Relaxed structures from a DFT study of these cases:
- an O vacancy near the interface of amorphous Al2O3 on amorphous InGaZnO4
- an O vacancy with added Cl near the interface of amorphous Al2O3 on amorphous InGaZnO4

They can include metastable forms and reference structures, such as a clean host or a free molecule. Learned potentials proposed many of the starting structures, and made any amorphous part.

A periodic cell (Al52ClGa20In20O157Zn20, charge +1), relaxed in HSE06:
270
Lattice="11 0 0 0 11 0 0 0 25.6374" pbc="T T T"
O 7.579 9.459 0.244
O 0.274 9.908 0.227
Ga 8.307 3.742 0.303
In 2.595 3.963 0.476
O 5.694 7.182 0.625
Zn 6.932 0.229 0.684
Zn 3.557 0.565 0.693
Ga 5.696 5.306 1.06
O 8.978 5.323 1.067
In 3.586 7.519 1.075
O 1.403 7.712 1.135
In 9.416 9.085 1.054
O 5.857 3.24 1.172
In 10.951 6.138 1.158
O 3.844 5.394 1.306
O 3.077 2.239 1.644
O 9.098 2.685 1.617
Zn 0.009 2.902 1.621
O 3.345 9.832 1.606
O 0.402 0.966 1.726
Zn 1.466 9.659 1.815
O 0.912 4.502 2.201
O 5.825 0.316 2.357
O 9.656 7.543 2.529
O 8.791 10.591 2.472
Ga 5.809 2.141 2.573
O 6.39 5.593 2.85
Zn 8.443 5.814 2.909
Ga 10.355 0.32 3.067
O 4.304 7.72 3.075
Ga 2.855 2.065 3.437
Zn 8.857 2.896 3.51
O 0.398 9.749 3.474
In 4.27 9.912 3.477
O 1.069 6.746 3.747
O 7.16 2.112 3.828
O 4.607 2.72 3.884
Zn 4.984 4.726 3.957
Ga 1.359 4.904 3.976
Ga 10.747 8.004 3.951
In 7.363 10.95 4.119
O 2.933 0.409 4.167
O 9.316 4.585 4.258
Zn 2.89 7.153 4.27
In 6.028 7.366 4.267
O 1.646 3.046 4.355
O 6.019 9.421 4.437
O 10.113 1.486 4.471
O 3.215 5.219 4.596
O 7.898 6.952 5.005
Zn 1.599 10.235 4.991
O 2.969 8.889 5.097
Ga 5.725 2.473 5.488
O 6.168 4.282 5.524
O 8.727 10.122 5.493
Zn 0.139 2.979 5.639
O 10.627 8.178 5.747
O 6.572 0.938 5.935
O 0.863 4.938 5.913
In 8.251 5.06 5.934
O 5.059 6.901 6.111
In 2.796 4.103 6.411
In 9.758 0.583 6.463
In 8.64 8.286 6.546
O 4.167 2.406 6.604
Zn 0.279 6.587 6.692
O 0.808 10.8 6.68
In 3.882 8.374 6.89
Zn 2.766 0.992 7.046
O 9.751 2.641 7.029
O 1.517 2.548 7.142
Zn 5.649 5.449 7.333
O 4.157 10.473 7.277
O 9.39 6.372 7.353
O 1.752 7.762 7.541
In 6.379 10.88 7.654
O 7.437 4.478 7.768
O 7.05 8.88 7.79
Ga 0.794 9.346 7.823
O 8.426 0.497 8.138
O 4.028 4.562 8.057
In 8.09 2.62 8.503
Ga 4.429 2.751 8.551
O 10.098 9.168 8.569
O 6.092 1.932 8.674
In 0.239 3.031 8.738
Zn 8.566 5.56 8.973
O 4.188 8.402 9.004
O 3.325 1.226 9.142
O 5.905 6.176 9.248
Ga 3.889 10.309 9.157
O 1.964 9.819 9.275
Zn 2.288 7.754 9.508
O 10.944 1.153 9.558
O 9.471 3.862 9.598
In 6.274 8.199 9.603
O 1.791 3.912 9.809
O 5.697 10.421 9.789
Ga 9.918 8.005 10.028
In 9.337 10.992 9.961
Zn 1.62 0.502 10.119
Ga 4.644 5.304 10.23
O 0.443 7.051 10.153
O 8.297 7.116 10.169
O 4.499 3.446 10.394
Zn 6.161 1.287 10.568
O 8.109 1.58 10.608
O 3.134 6.432 10.689
Ga 2.833 2.945 11.072
In 1.198 5.455 11.171
O 9.705 9.413 11.265
O 2.123 1.379 11.718
In 9.263 2.945 11.704
O 0.155 3.67 11.862
Zn 7.45 6.314 11.855
O 5.869 8.454 11.946
O 3.339 9.311 11.861
O 5.328 5.911 11.953
Ga 4.189 7.502 11.955
O 5.229 1.151 12.22
O 7.944 4.497 12.22
Zn 4.994 10.274 12.358
O 2.698 4.107 12.527
O 10.106 1.214 12.838
Ga 9.748 8.881 13.042
Ga 0.931 1.163 13.114
O 8.244 7.712 13.167
Al 1.063 3.94 13.328
O 0.822 5.649 13.324
O 0.518 8.251 13.342
Zn 4.206 4.98 13.406
Ga 2.26 9.072 13.355
O 3.292 7.281 13.52
Ga 5.826 1.957 13.712
Al 7.406 4.089 13.844
Ga 6.647 8.4 13.784
O 7.678 2.261 13.878
O 5.64 3.773 13.861
O 1.487 10.684 13.982
O 6.22 10.156 14.085
O 1.189 2.545 14.3
Cl 9.698 4.168 14.536
Al 0.661 6.88 14.494
O 9.461 9.9 14.524
In 9.205 1.035 14.777
O 7.33 5.505 14.975
O 3.042 9.153 15.122
O 5.722 7.576 15.244
O 5.258 1.395 15.404
O 4.097 5.652 15.392
O 10.184 7.153 15.405
Al 3.598 7.447 15.355
O 1.91 6.657 15.682
Al 1.909 10.366 15.745
Al 6.149 10.883 15.699
O 3.037 3.375 15.913
Al 5.776 5.671 15.902
Al 8.655 6.364 15.904
Al 9.828 8.874 15.93
Al 1.349 2.491 16.125
O 7.798 0.256 16.228
Al 2.459 5.021 16.223
O 10.485 1.904 16.269
O 8.216 8.123 16.312
O 2.169 0.957 16.356
O 0.398 9.587 16.419
Al 4.559 2.705 16.467
O 0.712 4.205 16.537
Al 9.875 3.521 16.831
O 5.75 4.028 16.763
O 5.52 9.689 16.812
Al 6.549 8.172 16.939
O 8.896 5.082 17.132
O 8.101 2.74 17.239
O 3.905 7.625 17.297
O 6.609 6.344 17.388
Al 7.291 4.247 17.616
O 2.681 10.094 17.685
Al 7.911 1.09 17.796
Al 4.17 9.265 17.86
O 4.258 1.864 17.968
O 2.605 5.206 17.962
Al 0.92 9.51 18.148
Al 2.591 0.982 18.203
O 1.484 2.469 18.181
Al 2.752 6.864 18.427
Al 1.132 4.279 18.545
O 10.24 3.411 18.621
O 1.356 7.877 18.598
O 6.485 0.489 18.654
O 6.789 8.462 18.707
O 10.19 9.022 18.684
O 9.35 0.758 18.767
O 0.854 0.134 18.922
Al 10.899 1.748 18.879
O 0.065 5.676 18.892
Al 7.203 6.738 19.148
O 7.472 4.663 19.328
Al 9.433 4.982 19.317
Al 10.674 7.361 19.326
O 8.924 6.754 19.391
Al 5.099 1.433 19.504
O 4.566 9.282 19.63
Al 9.491 10.259 19.713
Al 6.392 9.915 19.804
O 3.336 0.777 19.922
O 3.476 6.733 20.021
O 1.851 4.233 20.34
O 5.956 6.331 20.343
O 5.973 2.744 20.466
O 7.991 10.166 20.535
O 0.451 1.845 20.596
Al 0.986 0.118 20.808
Al 6.146 4.568 20.792
Al 4.878 7.714 20.783
O 5.577 0.288 20.9
O 2.045 9.672 20.87
O 9.777 4.65 21.022
O 0.11 7.388 21.044
Al 3.752 10.35 21
Al 2.949 5.43 21.073
O 10.426 10.35 21.156
Al 1.334 3.003 21.5
O 6.24 8.726 21.452
O 4.376 4.521 21.637
Al 6.598 1.612 21.823
Al 1.655 8.114 21.803
Al 0.086 5.724 21.876
O 3.658 8.305 22.016
O 1.872 6.265 22.194
Al 7.599 9.59 22.156
O 8.249 2.314 22.261
O 7.173 4.826 22.309
Al 8.838 4.151 22.43
O 2.703 2.41 22.51
O 1.03 0.359 22.61
O 0.518 3.991 22.673
O 3.88 10.91 22.789
Al 4.154 3.322 22.918
Al 10.602 10.192 22.93
O 7.009 0.083 23.027
O 9.055 9.046 23.027
O 5.609 2.342 23.138
O 9.815 5.898 23.154
Al 2.487 0.824 23.339
O 0.745 8.782 23.297
O 5.037 6.46 23.553
Al 4.165 7.932 23.643
Al 6.574 5.755 23.703
Al 9.296 7.431 23.788
Al 5.366 10.842 23.755
Al 8.69 1.687 23.874
O 9.989 0.513 24.203
O 9.317 3.512 24.196
O 7.59 7.143 24.197
Al 0.095 3.943 24.341
O 5.39 9.131 24.252
O 4.076 3.471 24.679
O 2.849 8.058 24.777
O 2.156 0.549 25.001
Al 5.726 2.642 25.026
Al 1.054 8.375 25.029
O 6.693 4.603 25.088
O 7.509 1.952 25.192
O 1.007 5.135 25.238
Al 6.576 8.212 25.193
O 5.21 0.809 25.25
O 0.574 2.576 25.338
O 10.268 7.654 25.261
Al 0.44 0.748 25.496
